Relaxed surfaces of Ni5O6Li2 (R-3m)

Miller indices refer to the conventional cell with roughly a = 3.0 Å, c = 88.7 Å. A slab's termination, or an adsorbate's site, needn't be the most stable one. Unless it was free, the lattice is the bulk crystal's, which may come from another functional.

A (0001) slab (4 Li, 10 Ni and 12 O atoms), relaxed in r2SCAN+rVV10+U with the first 16 atoms held:
26
Lattice="2.9854 0 0 -1.4927 2.5854 0 0 0 42.0445" pbc="T T F"
Li 1.493 0.862 12.322
O 0 1.724 12.945
Ni 0 0 14.153
O 1.493 0.862 15.348
Ni 0 1.724 16.536
O 0 0 17.725
Ni 1.493 0.862 18.914
O 0 1.724 20.102
Ni 0 0 21.291
O 1.493 0.862 22.48
Ni 0 1.724 23.668
O 0 0 24.857
Ni 1.493 0.862 26.046
O 0 1.724 27.234
Ni 0 0 28.423
O 1.493 0.862 29.611
Li 0 0 7.036
O 0 1.724 7.674
Ni 1.493 0.862 8.885
O 0 0 10.106
Li 0 1.724 10.751
Ni 0 1.724 30.802
O 0 0 31.99
Ni 1.493 0.862 33.188
O 0 1.724 34.393
Li 0 0 35.033

A (0 1 -1 11) slab (20 Li, 50 Ni and 60 O atoms, net moment 1.3 μB), relaxed in r2SCAN+rVV10+U with the first 48 atoms held:
130
Lattice="2.9854 0 0 1.4927 31.0325 0 0 0 26.1948" pbc="T T F"
O 2.985 1.816 10.864
Ni 2.985 8.008 11.041
Ni 2.985 13.542 11.006
Ni 2.985 19.076 10.971
O 2.985 25.268 11.148
Ni 1.493 0.421 11.322
Li 1.493 11.504 11.257
O 1.493 17.663 11.423
O 1.493 6.606 11.496
Ni 1.493 23.873 11.605
O 1.493 30.058 11.779
Ni 2.985 5.211 11.954
Li 2.985 16.806 12.053
O 2.985 22.477 12.063
O 1.493 14.438 12.199
Ni 2.985 28.663 12.237
O 2.985 11.855 12.275
O 1.493 3.816 12.411
Li 1.493 9.488 12.42
Ni 1.493 21.082 12.52
O 1.493 27.268 12.694
Ni 2.985 2.421 12.869
O 2.985 19.688 12.978
O 2.985 8.631 13.051
Li 2.985 14.79 13.216
Ni 2.985 25.873 13.152
O 1.493 1.026 13.326
Ni 1.493 18.286 13.433
Ni 1.493 7.218 13.502
Ni 1.493 12.752 13.468
O 1.493 24.478 13.609
Li 2.985 10.714 13.719
Ni 1.493 30.663 13.784
O 2.985 16.873 13.885
O 2.985 5.816 13.958
Ni 2.985 23.083 14.067
O 2.985 29.268 14.241
Ni 1.493 4.422 14.415
Li 1.493 16.016 14.515
O 1.493 21.688 14.524
O 1.493 11.066 14.737
O 2.985 13.648 14.66
Ni 1.493 27.873 14.699
O 2.985 3.026 14.873
Li 2.985 8.698 14.882
Ni 2.985 20.293 14.982
O 2.985 26.478 15.156
Ni 1.493 1.631 15.33
Li 1.493 12.829 6.645
Li 2.985 15.352 6.733
Ni 2.985 6.568 7.27
O 2.985 13.574 7.279
O 2.985 23.731 7.307
O 1.493 16.284 7.354
Li 2.985 17.379 7.437
O 1.493 5.304 7.498
Ni 2.985 29.92 7.524
Ni 1.493 22.594 7.691
O 1.493 28.751 7.812
Ni 2.985 3.951 8.025
O 2.985 10.143 8.108
O 2.985 21.31 8.111
Ni 2.985 27.313 8.326
O 1.493 2.601 8.438
Ni 1.493 9.021 8.547
Ni 1.493 14.518 8.549
Li 2.985 12.251 8.631
Ni 1.493 19.872 8.601
O 1.493 26.084 8.77
Ni 2.985 1.26 8.901
O 2.985 18.595 8.905
O 2.985 7.402 9.021
Ni 2.985 24.611 9.063
Li 1.493 17.244 9.223
O 2.985 30.901 9.25
Ni 1.493 6.036 9.534
O 1.493 23.263 9.659
O 1.493 12.613 9.808
O 2.985 15.233 9.79
Ni 1.493 29.419 9.822
O 2.985 4.607 9.949
Li 2.985 10.425 9.938
Ni 2.985 21.87 10.09
O 2.985 28.091 10.237
Ni 1.493 3.223 10.439
O 1.493 9.395 10.582
O 1.493 20.499 10.557
Ni 1.493 26.619 10.721
Li 1.493 15.609 10.771
O 1.493 18.933 15.447
O 1.493 7.856 15.514
Ni 1.493 25.124 15.59
O 2.985 0.233 15.742
Li 1.493 14.089 15.712
Ni 2.985 12.059 15.924
Ni 2.985 17.481 15.895
Ni 2.985 6.4 15.978
O 2.985 23.66 16.071
Li 1.493 9.772 16.195
Ni 2.985 29.893 16.22
O 1.493 16.073 16.323
O 1.493 5.069 16.385
Ni 1.493 22.311 16.483
O 1.493 28.507 16.641
Ni 2.985 3.604 16.983
Li 2.985 15.269 17.015
O 2.985 20.864 17.071
O 1.493 2.183 17.256
Li 1.493 7.831 17.334
O 1.493 12.98 17.252
Ni 2.985 27.154 17.25
Ni 1.493 19.391 17.425
O 2.985 9.877 17.494
O 1.493 25.679 17.536
Ni 2.985 0.894 17.72
Ni 1.493 11.192 17.914
O 2.985 18.112 17.865
Ni 2.985 24.446 17.979
O 2.985 7.022 18.113
O 2.985 30.524 18.174
Ni 1.493 5.57 18.43
Ni 1.493 16.633 18.395
Li 2.985 13.637 18.548
O 1.493 23.008 18.512
Ni 1.493 29.2 18.613
O 2.985 4.436 18.748
O 2.985 15.461 18.811
Ni 2.985 21.83 18.767
Li 2.985 8.711 18.885
O 2.985 28.061 18.988

A (01-18) slab (20 Li, 50 Ni and 60 O atoms, net moment 0.3 μB), relaxed in r2SCAN+rVV10+U with the first 48 atoms held:
130
Lattice="2.9854 0 0 0 30.3428 0 0 0 26.4892" pbc="T T F"
Ni 1.493 0.944 11.008
O 0 12.419 11.031
O 0 20.282 11.096
Ni 0 5.77 11.25
O 1.493 25.108 11.337
Li 1.493 10.07 11.368
O 0 29.934 11.578
Li 0 15.42 11.731
Ni 1.493 18.922 11.663
O 1.493 4.417 11.819
Ni 0 23.754 11.906
O 0 9.268 12.066
Ni 1.493 13.409 12.147
Ni 1.493 28.58 12.147
O 0 17.55 12.228
Ni 0 3.064 12.388
O 1.493 22.401 12.475
Ni 1.493 7.896 12.63
Li 0 11.398 12.563
O 0 27.227 12.716
Li 1.493 16.748 12.926
O 1.493 1.71 12.957
Ni 0 21.048 13.044
O 0 6.536 13.198
O 0 14.399 13.263
Ni 1.493 25.874 13.285
Ni 0 0.357 13.526
O 1.493 11.831 13.549
O 1.493 19.695 13.613
Ni 1.493 5.183 13.767
Li 0 9.483 13.886
O 0 24.52 13.854
O 1.493 29.346 14.095
Li 1.493 14.832 14.249
Ni 0 18.335 14.181
O 0 3.83 14.337
Ni 1.493 23.167 14.424
O 1.493 8.68 14.583
Ni 0 12.822 14.665
O 1.493 16.963 14.746
Ni 0 27.993 14.665
Ni 1.493 2.476 14.906
O 0 21.814 14.993
Ni 0 7.309 15.148
Li 1.493 10.811 15.08
O 1.493 26.64 15.234
Li 0 16.16 15.444
O 0 1.123 15.475
Li 1.493 19.791 6.94
O 0 10.349 7.118
Li 0 12.181 7.254
O 0 18.816 7.288
Ni 1.493 29.535 7.293
Ni 0 4.033 7.562
Ni 1.493 9.189 7.574
Ni 1.493 14.845 7.584
O 1.493 23.33 7.625
Li 1.493 17.701 7.794
O 0 28.347 7.75
O 1.493 2.828 7.95
Ni 0 22.244 8.109
O 0 7.71 8.196
O 0 15.75 8.223
O 1.493 13.085 8.303
Ni 1.493 26.948 8.353
Ni 0 1.488 8.494
O 1.493 21.042 8.541
Ni 1.493 6.479 8.731
Li 0 10.605 8.911
O 0 25.745 8.899
O 1.493 0.191 9.038
Ni 0 19.438 9.134
O 0 5.029 9.253
Ni 1.493 24.32 9.33
O 1.493 9.836 9.584
Ni 0 14.103 9.658
O 1.493 18.239 9.735
Ni 0 29.124 9.684
Ni 1.493 3.663 9.904
Li 1.493 12.073 9.976
Li 0 17.049 9.967
O 0 22.997 10.018
Ni 0 8.485 10.111
O 1.493 27.835 10.215
O 0 2.292 10.413
Ni 1.493 21.613 10.54
O 1.493 7.086 10.684
O 1.493 14.906 10.749
Ni 0 26.427 10.802
Ni 1.493 20.47 15.52
O 1.493 5.928 15.664
Ni 0 25.331 15.773
O 1.493 13.92 15.88
Ni 1.493 30.122 16.012
O 0 11.275 16.122
O 0 19.155 16.138
Ni 0 4.573 16.263
O 1.493 23.913 16.365
Li 1.493 9.005 16.62
O 0 28.759 16.552
Ni 1.493 17.786 16.671
O 1.493 3.233 16.797
Li 0 13.506 16.863
Ni 0 22.619 16.89
O 0 7.912 17.143
Li 1.493 15.353 17.252
O 0 16.449 17.273
Ni 1.493 27.474 17.26
Ni 0 1.921 17.512
Ni 1.493 11.687 17.451
Ni 1.493 6.614 17.592
O 1.493 21.216 17.571
O 0 26.032 17.672
O 1.493 0.459 17.904
Ni 0 19.865 18.046
O 0 5.32 18.182
Ni 1.493 24.84 18.214
Ni 0 29.61 18.463
Li 0 9.08 18.567
O 0 12.816 18.59
O 1.493 18.581 18.619
Ni 1.493 4.006 18.731
O 1.493 10.186 18.762
O 0 23.455 18.84
O 1.493 28.507 18.934
Ni 0 17.259 19.051
O 0 2.904 19.188
Ni 1.493 22.306 19.226
Li 1.493 13.527 19.325
Li 0 11.085 19.388

A (01-12) slab (16 Li, 40 Ni and 48 O atoms, net moment 1.3 μB), relaxed in r2SCAN+rVV10+U:
104
Lattice="2.9854 0 0 0 29.5993 0 0 0 24.2159" pbc="T T F"
Li 0 13.025 6.315
Li 0 19.699 7.079
O 1.493 13.55 7.154
Ni 1.493 9.431 7.331
O 0 23.279 7.302
O 1.493 18.853 7.448
O 0 0.927 7.636
Ni 0 26.93 7.574
Ni 0 4.469 7.902
O 0 8.242 7.86
Li 1.493 17.19 7.871
Ni 1.493 22.252 7.937
O 1.493 25.88 8.119
Ni 0 14.494 8.23
Ni 1.493 29.536 8.26
O 1.493 3.485 8.534
O 0 21.079 8.618
Ni 1.493 7.085 8.73
Li 1.493 12.453 8.689
O 1.493 10.535 8.844
Ni 0 24.486 8.821
O 1.493 15.696 8.99
O 0 28.17 9.058
Ni 0 2.111 9.186
O 0 5.833 9.348
Ni 1.493 19.593 9.252
Ni 0 9.456 9.709
O 1.493 23.341 9.719
O 0 13.234 9.854
Li 0 16.446 9.881
Ni 1.493 26.914 9.917
O 1.493 0.916 10.091
O 0 18.463 10.154
Ni 1.493 4.544 10.282
O 1.493 8.132 10.448
Ni 0 22.025 10.42
Li 1.493 11.303 10.574
O 0 25.678 10.65
Ni 1.493 14.438 10.749
Ni 0 29.287 10.84
O 0 3.302 11.003
Li 1.493 17.801 10.99
O 1.493 20.817 11.21
Ni 0 6.949 11.274
O 0 10.531 11.449
Ni 1.493 24.422 11.424
Li 0 12.655 11.637
O 0 15.625 11.648
O 1.493 28.042 11.629
Ni 1.493 2.062 11.794
Ni 0 19.539 11.924
O 1.493 5.669 11.978
O 0 23.178 12.238
Ni 1.493 9.307 12.292
Ni 0 26.785 12.422
O 0 0.804 12.587
O 1.493 13.222 12.568
Li 1.493 16.191 12.578
Ni 0 4.425 12.792
O 1.493 18.316 12.767
Ni 1.493 21.898 12.942
O 0 8.029 13.006
Li 0 11.045 13.226
O 1.493 25.544 13.213
Ni 1.493 29.159 13.376
Ni 0 14.408 13.467
O 1.493 3.168 13.566
Li 0 17.544 13.642
Ni 1.493 6.821 13.796
O 0 20.715 13.768
Ni 0 24.303 13.934
O 1.493 10.383 14.062
O 0 27.93 14.125
Ni 0 1.933 14.299
Li 1.493 12.4 14.335
O 1.493 15.612 14.362
O 0 5.506 14.497
Ni 1.493 19.39 14.507
O 1.493 23.013 14.868
Ni 0 9.253 14.964
Ni 1.493 26.736 15.03
O 1.493 0.677 15.158
O 0 13.15 15.226
Ni 1.493 4.36 15.395
O 0 18.312 15.372
Li 0 16.393 15.527
Ni 0 21.762 15.486
O 1.493 7.768 15.598
O 0 25.362 15.682
Ni 1.493 14.353 15.986
Ni 0 28.91 15.956
O 0 2.967 16.097
Ni 0 6.594 16.279
Li 0 11.656 16.345
Ni 1.493 24.377 16.314
O 1.493 20.605 16.356
Ni 1.493 1.917 16.642
O 1.493 27.919 16.58
O 0 9.993 16.768
O 1.493 5.568 16.914
Ni 0 19.415 16.885
Li 1.493 9.147 17.137
O 0 15.297 17.062
Li 1.493 15.822 17.901

A (01-18) slab (20 Li, 50 Ni and 60 O atoms, net moment 1.6 μB), relaxed in r2SCAN+rVV10+U:
130
Lattice="2.9854 0 0 0 30.3428 0 0 0 26.4079" pbc="T T F"
Li 0 9.79 6.179
O 1.493 10.544 6.896
O 1.493 18.272 7.198
Ni 0 29.328 7.289
O 0 23.028 7.549
Ni 1.493 3.863 7.595
Li 1.493 13.881 7.552
Ni 0 17.16 7.58
O 1.493 28.144 7.734
O 0 2.645 7.944
Ni 0 11.37 8.021
O 1.493 15.663 8.031
Ni 1.493 21.912 8.002
O 1.493 7.392 8.076
Li 1.493 9.248 8.295
Ni 0 26.73 8.317
Ni 1.493 1.306 8.51
Ni 0 6.289 8.623
O 0 20.679 8.564
O 1.493 25.511 8.837
O 1.493 12.587 8.876
Li 0 15.126 8.892
Ni 1.493 19.236 8.883
O 0 -0.001 9.023
Ni 0 24.055 9.218
O 1.493 4.81 9.299
O 0 9.991 9.503
O 0 17.832 9.592
Ni 1.493 28.921 9.669
Ni 0 3.473 9.919
Li 1.493 7.733 9.887
O 1.493 22.74 9.928
Li 0 13.007 10.004
Ni 1.493 16.548 10.132
O 0 27.617 10.183
O 1.493 2.1 10.427
Ni 0 21.371 10.443
O 0 6.952 10.649
Ni 1.493 10.957 10.565
O 0 15.129 10.676
Ni 1.493 26.194 10.741
Ni 0 0.751 11.027
O 1.493 19.983 10.979
Li 0 9.012 11.098
Ni 1.493 5.613 11.236
O 0 24.868 11.279
Li 1.493 14.342 11.386
Ni 0 18.657 11.489
O 1.493 29.75 11.545
O 0 12.005 11.621
O 0 4.248 11.82
Ni 1.493 23.511 11.801
O 1.493 9.472 12.125
O 1.493 17.269 12.088
Ni 0 28.361 12.13
Ni 1.493 2.886 12.406
O 0 22.131 12.39
Li 0 7.192 12.476
Ni 0 15.921 12.639
Li 1.493 12.44 12.662
O 1.493 27.015 12.655
O 0 1.542 12.932
Ni 1.493 20.775 12.893
O 1.493 6.405 13.197
Ni 0 10.472 13.204
O 1.493 14.538 13.211
Ni 0 25.643 13.204
Ni 1.493 0.169 13.515
O 0 19.402 13.476
Li 1.493 8.503 13.746
Ni 0 5.022 13.769
O 1.493 24.271 13.753
Li 0 13.751 13.932
Ni 1.493 18.057 14.002
O 0 29.156 14.018
O 1.493 3.675 14.32
O 1.493 11.471 14.283
Ni 0 22.926 14.278
O 0 16.695 14.588
Ni 1.493 27.775 14.607
O 0 8.939 14.787
Ni 0 2.287 14.919
O 1.493 21.536 14.863
Li 1.493 6.601 15.022
O 0 26.418 15.129
Ni 1.493 15.33 15.172
Li 0 11.931 15.31
O 1.493 0.96 15.429
Ni 0 20.193 15.381
O 0 5.814 15.731
Ni 1.493 25.092 15.667
Ni 1.493 9.987 15.843
O 0 13.992 15.759
O 1.493 18.843 15.981
Ni 0 29.915 15.965
O 0 23.669 16.225
Ni 1.493 4.395 16.276
Li 0 7.936 16.404
Li 1.493 13.21 16.521
Ni 0 17.47 16.489
O 1.493 28.546 16.48
Ni 1.493 22.366 16.739
O 0 3.111 16.816
O 0 10.952 16.905
O 1.493 16.133 17.109
Ni 0 27.232 17.19
O 0 20.944 17.385
Ni 1.493 1.707 17.525
Li 0 5.818 17.516
O 1.493 8.357 17.532
O 1.493 25.775 17.57
O 0 0.264 17.844
Ni 0 14.655 17.785
Ni 1.493 19.638 17.898
Li 1.493 11.696 18.113
Ni 0 24.557 18.091
O 1.493 13.551 18.332
O 1.493 5.281 18.377
Ni 0 9.574 18.387
Ni 1.493 29.374 18.406
O 0 18.299 18.464
O 1.493 23.142 18.674
Ni 0 3.784 18.828
Ni 1.493 17.081 18.813
Li 1.493 7.063 18.856
O 0 28.259 18.858
Ni 0 21.958 19.119
O 1.493 2.672 19.21
O 1.493 10.399 19.512
Li 0 11.154 20.229
